Relaxed structures from a DFT study of P on N's site at the I1 stacking fault on (0001) in AlN (P63mc)

They can include metastable forms and reference structures, such as a clean host or a free molecule. Learned potentials proposed many of the starting structures, and made any amorphous part.

A guest at one site (Al132N131P), relaxed in r2SCAN:
264
Lattice="9.3213 -5.3817 0 0 10.7633 0 -1.5536 0.8969 27.4203" pbc="T T T"
N 4.665 -2.693 1.863
N 7.764 -2.688 1.858
N -0.001 0 1.874
N 3.108 0 1.874
N 6.219 -0.002 1.863
N 1.554 2.692 1.874
N 4.664 2.693 1.858
N 7.763 2.689 1.863
N 0 5.387 1.863
N 3.107 5.387 1.863
N 6.21 5.379 1.863
N 1.554 8.069 1.858
Al 7.758 -4.48 2.447
Al 4.671 0.902 2.447
Al -0.009 3.594 2.447
Al 3.116 3.594 2.447
Al -0.001 8.959 2.447
Al 3.108 8.959 2.447
Al 6.214 -1.794 2.46
Al 1.554 0.897 2.46
Al 7.768 0.897 2.46
Al 6.214 3.588 2.46
Al 1.554 6.279 2.46
Al 4.661 6.279 2.46
N 4.679 0.905 4.336
N -0.016 3.6 4.336
N 3.123 3.6 4.336
N 7.75 6.287 4.336
N -0.002 8.95 4.336
N 3.109 8.95 4.336
N 6.214 -1.794 4.359
N 1.554 0.897 4.372
N 7.768 0.897 4.357
N 6.214 3.588 4.359
N 1.554 6.279 4.359
N 4.661 6.279 4.357
Al 3.143 -0.02 4.89
Al 1.554 2.732 4.89
Al -0.036 10.743 4.89
Al 4.664 -2.694 4.953
Al 7.768 -2.691 4.952
Al 6.219 -0.001 4.953
Al 4.66 2.691 4.952
Al 7.764 2.688 4.953
Al -0.001 5.387 4.953
Al 3.108 5.387 4.953
Al 6.209 5.381 4.953
Al 1.554 8.073 4.952
N 3.154 -0.027 6.763
N 1.554 2.745 6.763
N -0.047 10.737 6.763
N 4.67 -2.693 6.851
N 7.779 -2.697 6.859
N 6.221 -0.006 6.851
N 4.649 2.685 6.859
N 7.758 2.688 6.851
N 0.002 5.392 6.851
N 3.105 5.392 6.851
N 6.207 5.375 6.851
N 1.554 8.086 6.859
Al 1.554 0.897 7.106
Al 3.119 -1.789 7.446
Al 4.662 0.885 7.446
Al 7.768 0.897 7.444
Al 0.01 3.596 7.446
Al 3.097 3.596 7.446
Al 4.661 6.279 7.444
Al 7.766 6.267 7.446
Al -0.011 8.975 7.446
Al 6.223 -1.799 7.452
Al 6.205 3.583 7.452
Al 1.554 6.289 7.452
P 1.554 0.897 9.323
N 7.768 0.897 9.344
N 4.661 6.279 9.344
N 6.233 -1.804 9.359
N 4.741 0.882 9.355
N 6.195 3.577 9.359
N -0.027 3.665 9.355
N 3.134 3.665 9.355
N 1.554 6.301 9.359
N 7.687 6.264 9.355
N -0.053 8.908 9.355
N 3.161 8.908 9.355
Al 7.787 -2.702 9.953
Al 6.265 -0.017 9.954
Al 4.641 2.68 9.953
Al 7.727 2.656 9.954
Al -0.011 5.435 9.954
Al 3.118 5.435 9.954
Al 6.163 5.365 9.954
Al 4.701 8.037 9.954
Al 1.554 8.095 9.953
Al 3.334 -0.131 10.052
Al 1.554 2.953 10.052
Al -0.227 10.633 10.052
N 7.776 -2.696 11.862
N 3.159 -0.03 11.921
N 6.228 -0.006 11.86
N 4.652 2.686 11.862
N 7.756 2.682 11.86
N 1.554 2.751 11.921
N -0.002 5.396 11.86
N 3.109 5.396 11.86
N 6.201 5.376 11.86
N 1.554 8.083 11.862
N 4.672 8.064 11.86
N -0.052 10.734 11.921
Al 1.554 0.897 12.395
Al 6.221 -1.797 12.453
Al 4.686 0.9 12.483
Al 7.768 0.897 12.463
Al -0.014 3.609 12.482
Al 3.122 3.609 12.482
Al 6.208 3.584 12.453
Al 1.554 6.286 12.453
Al 4.661 6.279 12.463
Al 7.743 6.281 12.482
Al -0.011 8.947 12.483
Al 3.118 8.947 12.483
N 1.554 0.897 14.338
N 7.758 -4.48 14.383
N 6.212 -1.793 14.365
N 4.671 0.902 14.383
N 7.768 0.897 14.372
N -0.009 3.594 14.383
N 3.116 3.594 14.383
N 6.216 3.589 14.365
N 1.554 6.277 14.365
N 4.661 6.279 14.372
N -0.001 8.959 14.383
N 3.108 8.959 14.383
Al 6.209 -3.582 14.979
Al 1.554 -0.892 14.963
Al 4.661 -0.897 14.973
Al 7.761 -0.895 14.979
Al 0.004 1.792 14.963
Al 3.103 1.792 14.963
Al 6.219 1.799 14.979
Al 1.554 4.485 14.973
Al 4.668 4.487 14.979
Al 7.768 4.485 14.973
Al 0.002 7.169 14.979
Al 3.105 7.169 14.979
N 6.212 -3.585 16.872
N 1.554 -0.895 16.861
N 4.661 -0.897 16.867
N 7.764 -0.896 16.872
N 0.002 1.793 16.861
N 3.105 1.793 16.861
N 6.217 1.797 16.872
N 1.554 4.485 16.867
N 4.664 4.486 16.872
N 7.768 4.485 16.867
N 0.001 7.172 16.872
N 3.106 7.172 16.872
Al 7.769 -4.483 17.453
Al 3.106 -1.793 17.453
Al 6.212 -1.792 17.461
Al 1.553 0.897 17.454
Al 4.66 0.898 17.453
Al 7.768 0.897 17.461
Al -0.001 3.587 17.453
Al 3.108 3.587 17.453
Al 6.216 3.589 17.461
Al 1.554 6.276 17.461
Al 4.661 6.279 17.461
Al 0.001 8.97 17.453
N 7.768 -4.484 19.349
N 3.106 -1.793 19.349
N 1.553 0.897 19.349
N 4.66 0.898 19.349
N 0 3.587 19.349
N 3.107 3.587 19.349
N 0.001 8.97 19.349
N 6.214 -1.793 19.354
N 7.768 0.897 19.354
N 6.215 3.589 19.354
N 1.553 6.278 19.354
N 4.661 6.279 19.354
Al 6.215 -3.588 19.941
Al 1.553 -0.896 19.939
Al 4.66 -0.896 19.939
Al 7.768 -0.897 19.941
Al 0 1.794 19.939
Al 3.107 1.794 19.939
Al 6.214 1.794 19.94
Al 1.553 4.483 19.939
Al 4.66 4.484 19.941
Al 7.769 4.486 19.939
Al 0 7.177 19.941
Al 3.107 7.177 19.94
N 6.215 -3.588 21.835
N 1.553 -0.896 21.834
N 4.66 -0.897 21.834
N 7.768 -0.897 21.835
N 0 1.794 21.834
N 3.107 1.794 21.834
N 6.214 1.794 21.835
N 1.553 4.484 21.834
N 4.66 4.485 21.835
N 7.768 4.486 21.834
N 0 7.177 21.835
N 3.107 7.176 21.835
Al 7.768 -4.484 22.424
Al 3.107 -1.793 22.423
Al 6.214 -1.794 22.423
Al 1.553 0.897 22.424
Al 4.66 0.898 22.423
Al 7.768 0.897 22.423
Al 0 3.587 22.424
Al 3.107 3.588 22.424
Al 6.215 3.588 22.422
Al 1.554 6.278 22.422
Al 4.661 6.279 22.423
Al 0 8.97 22.424
N 7.768 -4.484 24.32
N 3.106 -1.793 24.317
N 6.215 -1.794 24.319
N 1.553 0.898 24.319
N 4.66 0.898 24.317
N 7.768 0.897 24.317
N 0 3.587 24.32
N 3.106 3.588 24.319
N 6.215 3.588 24.317
N 1.554 6.278 24.317
N 4.661 6.279 24.317
N 0 8.971 24.319
Al 6.214 -3.588 24.908
Al 1.554 -0.896 24.908
Al 4.66 -0.896 24.905
Al 7.768 -0.897 24.908
Al 0 1.794 24.91
Al 3.107 1.794 24.908
Al 6.214 1.794 24.905
Al 1.553 4.485 24.908
Al 4.661 4.485 24.904
Al 7.767 4.485 24.908
Al 0 7.175 24.904
Al 3.107 7.176 24.905
N 6.214 -3.588 26.804
N 1.554 -0.896 26.804
N 4.66 -0.896 26.798
N 7.769 -0.896 26.804
N 0 1.794 26.807
N 3.107 1.793 26.804
N 6.214 1.794 26.799
N 1.553 4.486 26.804
N 4.661 4.485 26.798
N 7.767 4.486 26.804
N 0 7.175 26.798
N 3.107 7.176 26.799
Al 7.767 -4.485 27.395
Al 3.11 -1.795 27.39
Al 6.212 -1.793 27.387
Al 1.554 0.897 27.395
Al 4.663 0.896 27.39
Al 7.768 0.9 27.389
Al 0 3.589 27.395
Al 3.109 3.589 27.387
Al 6.212 3.587 27.39
Al 1.553 6.282 27.39
Al 4.658 6.277 27.389
Al 0 8.968 27.387

A guest at one site (Al132N131P), relaxed in r2SCAN:
264
Lattice="9.3213 -5.3817 0 0 10.7633 0 -1.5536 0.8969 27.4203" pbc="T T T"
N 4.661 -2.691 1.872
N 7.688 -2.675 1.884
N 3.134 -0.077 1.884
N 6.196 0.011 1.887
P 1.554 2.691 1.852
N 4.741 2.707 1.884
N 7.768 2.691 1.872
N -0.053 5.443 1.884
N 3.161 5.443 1.884
N 6.233 5.393 1.887
N 1.554 8.051 1.887
N -0.027 10.686 1.884
Al 7.787 -4.474 2.48
Al 6.163 -1.776 2.482
Al 4.642 0.908 2.48
Al 7.727 0.933 2.482
Al 6.265 3.605 2.482
Al 1.554 6.257 2.48
Al 4.701 6.314 2.482
Al -0.011 8.917 2.482
Al 3.118 8.917 2.482
Al 9.095 -1.663 2.581
Al 1.554 0.635 2.581
Al 3.334 3.719 2.581
N 7.775 -4.48 4.388
N 6.201 -1.788 4.387
N 4.653 0.901 4.388
N 7.757 0.905 4.387
N 6.227 3.593 4.387
N 1.554 6.27 4.388
N 4.672 6.287 4.387
N -0.002 8.956 4.387
N 3.109 8.956 4.387
N 1.554 0.838 4.451
N -0.052 3.618 4.451
N 3.159 3.618 4.451
Al 1.554 2.691 4.923
Al 4.661 -2.691 4.99
Al 7.742 -2.695 5.01
Al 3.124 -0.02 5.01
Al 6.209 0.003 4.981
Al 4.686 2.687 5.01
Al 7.768 2.691 4.99
Al -0.009 5.406 5.01
Al 3.116 5.406 5.01
Al 6.22 5.385 4.982
Al 1.554 8.067 4.982
Al -0.016 10.743 5.01
N 1.554 2.691 6.849
N 4.661 -2.691 6.886
N 7.757 -2.696 6.898
N 3.118 -0.007 6.898
N 6.216 -0.001 6.881
N 4.672 2.685 6.898
N 7.768 2.691 6.886
N -0.001 5.394 6.898
N 3.108 5.394 6.898
N 6.213 5.381 6.881
N 1.554 8.074 6.881
N -0.01 10.757 6.898
Al 6.211 -1.791 7.481
Al 1.554 0.901 7.457
Al 4.666 0.894 7.485
Al 7.764 0.899 7.481
Al 0.003 3.586 7.457
Al 3.104 3.586 7.457
Al 6.218 3.59 7.481
Al 1.554 6.285 7.485
Al 4.665 6.281 7.481
Al 7.762 6.276 7.485
Al 0 8.965 7.481
Al 3.107 8.965 7.481
N 6.212 -1.792 9.374
N 1.554 0.899 9.359
N 4.662 0.896 9.376
N 7.765 0.898 9.374
N 0.001 3.587 9.359
N 3.106 3.587 9.359
N 6.216 3.59 9.374
N 1.554 6.281 9.376
N 4.664 6.279 9.374
N 7.766 6.278 9.376
N 0.001 8.967 9.374
N 3.106 8.967 9.374
Al 4.661 -2.691 9.964
Al 7.77 -2.689 9.956
Al 0.002 0.001 9.956
Al 3.105 0.001 9.956
Al 6.214 0 9.966
Al 1.554 2.691 9.952
Al 4.659 2.693 9.956
Al 7.768 2.691 9.964
Al 0 5.379 9.956
Al 3.108 5.38 9.956
Al 6.215 5.382 9.966
Al 1.554 8.072 9.966
N 1.554 2.691 11.849
N 4.661 -2.691 11.858
N 7.769 -2.69 11.852
N 0.001 0 11.852
N 3.106 0 11.852
N 6.214 0 11.858
N 4.66 2.692 11.852
N 7.768 2.691 11.858
N 0 5.381 11.852
N 3.108 5.381 11.852
N 6.214 5.382 11.858
N 1.554 8.073 11.858
Al 7.769 -4.484 12.442
Al 3.107 -1.793 12.444
Al 6.215 -1.794 12.445
Al 1.554 0.898 12.442
Al 4.659 0.898 12.442
Al 7.769 0.896 12.445
Al 0.001 3.587 12.442
Al 3.106 3.588 12.442
Al 6.213 3.587 12.444
Al 1.554 6.277 12.442
Al 4.66 6.278 12.445
Al 0 8.97 12.445
N 7.768 -4.484 14.351
N 3.107 -1.793 14.352
N 6.215 -1.794 14.352
N 1.553 0.898 14.35
N 4.66 0.897 14.351
N 7.769 0.896 14.352
N 0 3.588 14.351
N 3.106 3.588 14.35
N 6.214 3.587 14.352
N 1.553 6.278 14.351
N 4.66 6.279 14.352
N 0 8.97 14.352
Al 6.215 -3.588 14.953
Al 1.554 -0.896 14.952
Al 4.661 -0.897 14.952
Al 7.769 -0.897 14.953
Al 0 1.794 14.953
Al 3.107 1.794 14.952
Al 6.215 1.793 14.952
Al 1.553 4.485 14.953
Al 4.66 4.484 14.952
Al 7.767 4.485 14.952
Al 0 7.175 14.953
Al 3.106 7.176 14.952
N 6.215 -3.588 16.847
N 1.554 -0.896 16.846
N 4.661 -0.897 16.846
N 7.769 -0.897 16.848
N 0 1.795 16.848
N 3.107 1.794 16.847
N 6.215 1.794 16.846
N 1.553 4.484 16.848
N 4.66 4.484 16.846
N 7.767 4.486 16.846
N 0 7.175 16.847
N 3.106 7.176 16.846
Al 7.768 -4.485 17.436
Al 3.107 -1.794 17.433
Al 6.215 -1.793 17.436
Al 1.553 0.897 17.436
Al 4.661 0.897 17.433
Al 7.768 0.897 17.436
Al 0 3.588 17.438
Al 3.107 3.588 17.436
Al 6.214 3.588 17.433
Al 1.554 6.278 17.436
Al 4.66 6.278 17.433
Al 0 8.97 17.433
N 7.769 -4.485 19.332
N 3.107 -1.794 19.327
N 6.214 -1.793 19.332
N 1.553 0.897 19.332
N 4.661 0.897 19.326
N 7.767 0.897 19.332
N 0 3.588 19.335
N 3.107 3.589 19.332
N 6.214 3.588 19.327
N 1.554 6.278 19.332
N 4.66 6.278 19.326
N 0 8.97 19.326
Al 4.658 -0.895 19.918
Al 7.767 -0.897 19.923
Al 0 1.793 19.923
Al 3.109 1.793 19.915
Al 6.212 1.795 19.918
Al 1.554 4.485 19.923
Al 4.663 4.486 19.918
Al 7.768 4.482 19.918
Al 0 7.178 19.915
Al 3.11 7.177 19.918
Al 6.212 7.175 19.915
Al 1.553 9.864 19.918
N 4.656 -0.894 21.812
N 7.767 -0.896 21.823
N 0 1.793 21.823
N 3.111 1.792 21.807
N 6.21 1.796 21.812
N 1.555 4.486 21.823
N 4.665 4.488 21.812
N 7.768 4.48 21.812
N 0 7.18 21.807
N 3.112 7.178 21.812
N 6.211 7.174 21.807
N 1.553 9.861 21.812
Al 3.107 -1.794 22.409
Al 6.204 -1.798 22.395
Al 1.563 0.891 22.395
Al 4.661 0.897 22.409
Al 7.767 0.908 22.395
Al 0 3.588 22.408
Al 3.117 3.583 22.395
Al 6.214 3.588 22.409
Al 1.555 6.29 22.395
Al 4.661 6.279 22.409
Al 7.759 6.272 22.395
Al 0 8.97 22.409
N 3.107 -1.794 24.306
N 6.196 -1.801 24.284
N 1.569 0.885 24.284
N 4.66 0.897 24.307
N 7.765 0.917 24.284
N 0 3.588 24.32
N 3.125 3.58 24.284
N 6.214 3.588 24.306
N 1.556 6.298 24.284
N 4.661 6.279 24.307
N 7.752 6.267 24.284
N 0 8.969 24.307
Al 7.732 -0.876 24.839
Al 0 1.753 24.839
Al 1.589 4.505 24.839
Al 6.215 -3.587 24.901
Al 4.656 -0.895 24.901
Al 3.107 1.794 24.901
Al 6.211 1.797 24.901
Al 4.665 4.486 24.901
Al 7.767 4.48 24.901
Al 0 7.175 24.901
Al 3.111 7.179 24.901
Al 1.555 9.862 24.901
N 7.721 -0.87 26.712
N 0 1.74 26.712
N 1.6 4.512 26.712
N 6.226 -3.581 26.808
N 4.653 -0.89 26.799
N 3.096 1.801 26.808
N 6.205 1.797 26.799
N 4.668 4.492 26.799
N 7.77 4.475 26.799
N 0 7.162 26.808
N 3.117 7.179 26.799
N 1.551 9.857 26.799
Al 0 3.588 27.056
Al 3.107 -1.794 27.392
Al 6.213 -1.781 27.395
Al 1.543 0.89 27.395
Al 4.652 0.902 27.4
Al 7.756 0.892 27.395
Al 3.108 3.6 27.395
Al 6.214 3.588 27.392
Al 1.565 6.274 27.395
Al 4.67 6.284 27.4
Al 0 8.959 27.4
Al -1.543 11.653 27.395

A guest at one site (Al132N131P), relaxed in r2SCAN:
264
Lattice="9.3213 -5.3817 0 0 10.7633 0 -1.5536 0.8969 27.4203" pbc="T T T"
Al 3.334 -0.131 0.091
Al 1.554 2.953 0.091
Al 9.094 5.251 0.091
N 7.775 -2.695 1.898
N 6.227 -0.005 1.897
N 4.653 2.687 1.898
N 7.757 2.683 1.897
N -0.002 5.396 1.897
N 3.109 5.396 1.897
N 6.201 5.377 1.897
N 1.554 8.081 1.898
N 4.672 8.064 1.897
N 3.159 -0.029 1.961
N 1.554 2.751 1.961
N -0.052 10.734 1.961
Al 1.554 0.897 2.432
Al 6.22 -1.797 2.491
Al 4.686 0.902 2.52
Al 7.768 0.897 2.5
Al -0.016 3.608 2.52
Al 3.124 3.608 2.52
Al 6.209 3.585 2.491
Al 1.554 6.285 2.491
Al 4.661 6.279 2.5
Al 7.742 6.283 2.52
Al -0.009 8.946 2.52
Al 3.116 8.946 2.52
N 7.757 -4.479 4.407
N 6.213 -1.793 4.391
N 1.554 0.897 4.359
N 4.672 0.903 4.407
N 7.768 0.897 4.395
N -0.01 3.595 4.407
N 3.118 3.595 4.407
N 6.216 3.589 4.391
N 1.554 6.277 4.391
N 4.661 6.279 4.395
N -0.001 8.957 4.407
N 3.108 8.957 4.407
Al 4.665 -2.693 4.991
Al 7.762 -2.687 4.994
Al 0.003 0.002 4.966
Al 3.104 0.002 4.966
Al 6.218 -0.002 4.991
Al 1.554 2.688 4.966
Al 4.666 2.694 4.994
Al 7.764 2.689 4.991
Al 0 5.386 4.991
Al 3.107 5.386 4.991
Al 6.211 5.38 4.991
Al 1.554 8.067 4.994
N 4.663 -2.691 6.884
N 7.766 -2.69 6.885
N 0.001 0.001 6.869
N 3.106 0.001 6.869
N 6.216 -0.002 6.884
N 1.554 2.69 6.869
N 4.662 2.692 6.885
N 7.765 2.69 6.884
N 0.001 5.385 6.884
N 3.106 5.385 6.884
N 6.212 5.38 6.884
N 1.554 8.071 6.885
Al 7.77 -4.486 7.466
Al 3.108 -1.791 7.466
Al 6.215 -1.794 7.475
Al 1.554 0.897 7.462
Al 4.659 0.896 7.466
Al 7.768 0.897 7.474
Al 0.002 3.587 7.466
Al 3.105 3.587 7.466
Al 6.214 3.588 7.475
Al 1.554 6.279 7.475
Al 4.661 6.279 7.474
Al 0 8.972 7.466
N 7.769 -4.485 9.362
N 3.107 -1.792 9.362
N 6.214 -1.794 9.368
N 1.553 0.897 9.359
N 4.66 0.896 9.362
N 7.768 0.897 9.367
N 0.001 3.588 9.362
N 3.106 3.588 9.362
N 6.214 3.588 9.368
N 1.554 6.279 9.368
N 4.661 6.279 9.367
N 0 8.971 9.362
Al 4.66 -2.69 9.954
Al 7.769 -2.691 9.952
Al 0.001 0.001 9.952
Al 3.106 0.001 9.951
Al 6.213 0.001 9.954
Al 1.554 2.69 9.952
Al 4.659 2.691 9.951
Al 7.769 2.692 9.954
Al 0 5.381 9.954
Al 3.107 5.381 9.954
Al 6.215 5.383 9.954
Al 1.553 8.074 9.951
N 4.66 -2.69 11.848
N 7.768 -2.691 11.848
N 0 0.001 11.847
N 3.106 0.001 11.847
N 6.214 0.001 11.848
N 1.554 2.691 11.847
N 4.66 2.691 11.847
N 7.769 2.691 11.848
N 0 5.381 11.848
N 3.108 5.381 11.848
N 6.215 5.383 11.848
N 1.553 8.073 11.847
Al 7.769 -4.484 12.438
Al 3.106 -1.793 12.436
Al 6.215 -1.794 12.437
Al 1.553 0.897 12.438
Al 4.66 0.898 12.436
Al 7.768 0.897 12.436
Al 0 3.587 12.438
Al 3.107 3.588 12.437
Al 6.215 3.588 12.436
Al 1.554 6.279 12.436
Al 4.661 6.279 12.436
Al 0 8.97 12.437
N 7.769 -4.484 14.346
N 3.106 -1.793 14.343
N 6.215 -1.794 14.345
N 1.553 0.898 14.346
N 4.66 0.898 14.343
N 7.768 0.897 14.344
N 0 3.587 14.346
N 3.107 3.588 14.345
N 6.215 3.588 14.343
N 1.554 6.279 14.343
N 4.661 6.279 14.344
N 0 8.971 14.345
Al 6.214 -3.588 14.946
Al 1.554 -0.896 14.947
Al 4.66 -0.896 14.943
Al 7.768 -0.897 14.946
Al 0 1.794 14.949
Al 3.107 1.794 14.947
Al 6.214 1.794 14.944
Al 1.553 4.485 14.946
Al 4.661 4.485 14.943
Al 7.767 4.485 14.946
Al 0 7.175 14.943
Al 3.107 7.176 14.944
N 6.214 -3.588 16.842
N 1.554 -0.896 16.842
N 4.66 -0.896 16.836
N 7.769 -0.896 16.842
N 0 1.794 16.845
N 3.107 1.793 16.842
N 6.214 1.794 16.837
N 1.553 4.486 16.842
N 4.661 4.485 16.836
N 7.767 4.486 16.842
N 0 7.176 16.836
N 3.107 7.176 16.837
Al 7.767 -4.485 17.433
Al 3.11 -1.795 17.427
Al 6.212 -1.793 17.425
Al 1.554 0.897 17.433
Al 4.663 0.896 17.427
Al 7.768 0.9 17.427
Al 0 3.589 17.433
Al 3.109 3.589 17.425
Al 6.212 3.587 17.427
Al 1.553 6.282 17.427
Al 4.658 6.277 17.427
Al 0 8.968 17.425
N 7.767 -4.485 19.332
N 3.112 -1.796 19.321
N 6.211 -1.791 19.317
N 1.555 0.897 19.332
N 4.665 0.895 19.321
N 7.768 0.902 19.321
N 0 3.589 19.332
N 3.111 3.59 19.317
N 6.21 3.586 19.321
N 1.553 6.284 19.321
N 4.656 6.276 19.321
N 0 8.966 19.317
Al 6.204 -3.583 19.905
Al 4.661 -0.897 19.919
Al 7.759 -0.89 19.905
Al 0 1.794 19.918
Al 3.117 1.799 19.905
Al 6.214 1.794 19.919
Al 1.563 4.491 19.905
Al 4.661 4.485 19.919
Al 7.767 4.474 19.905
Al 0 7.176 19.919
Al 3.107 7.176 19.919
Al 1.555 9.856 19.905
N 4.661 -0.897 21.817
N 7.752 -0.885 21.794
N 0 1.794 21.83
N 3.125 1.802 21.794
N 6.214 1.794 21.816
N 1.569 4.497 21.794
N 4.661 4.485 21.817
N 7.766 4.466 21.794
N 0 7.176 21.817
N 3.107 7.176 21.816
N 6.196 7.184 21.794
N 1.556 9.847 21.794
Al 1.589 0.877 22.348
Al 0 3.629 22.349
Al 7.732 6.258 22.348
Al 3.111 -1.797 22.411
Al 6.215 -1.794 22.41
Al 4.665 0.896 22.411
Al 7.767 0.902 22.411
Al 3.107 3.588 22.41
Al 6.211 3.585 22.411
Al 1.555 6.284 22.411
Al 4.656 6.278 22.411
Al 0 8.97 22.41
N 1.6 0.871 24.221
N 0 3.642 24.221
N 7.721 6.252 24.221
N 3.117 -1.796 24.309
N 6.226 -1.8 24.317
N 4.668 0.891 24.309
N 7.77 0.907 24.309
N 3.096 3.582 24.318
N 6.205 3.585 24.309
N 1.551 6.289 24.309
N 4.654 6.272 24.309
N 0 8.983 24.317
Al 0 1.794 24.565
Al 1.565 -0.891 24.905
Al 4.67 -0.902 24.91
Al 7.778 -0.889 24.905
Al 3.108 1.782 24.905
Al 6.214 1.794 24.902
Al 1.543 4.492 24.905
Al 4.652 4.48 24.91
Al 7.756 4.49 24.905
Al 0 7.186 24.91
Al 3.107 7.176 24.902
Al 6.213 7.163 24.905
N 4.679 -0.907 26.817
N 7.741 -0.819 26.814
P 0 1.794 26.782
N 3.187 1.779 26.814
N 6.214 1.794 26.802
N 7.714 4.423 26.814
N 4.642 4.474 26.817
N 1.58 4.562 26.814
N 0 7.198 26.817
N 3.107 7.176 26.802
N 6.134 7.16 26.814
N 1.607 9.805 26.814
Al 6.233 -1.805 27.41
Al 4.712 0.88 27.412
Al 7.757 0.95 27.412
Al 3.088 3.577 27.41
Al 6.174 3.553 27.412
Al 1.564 6.332 27.412
Al 4.61 6.262 27.412
Al 3.148 8.934 27.412
Al 0 8.992 27.41
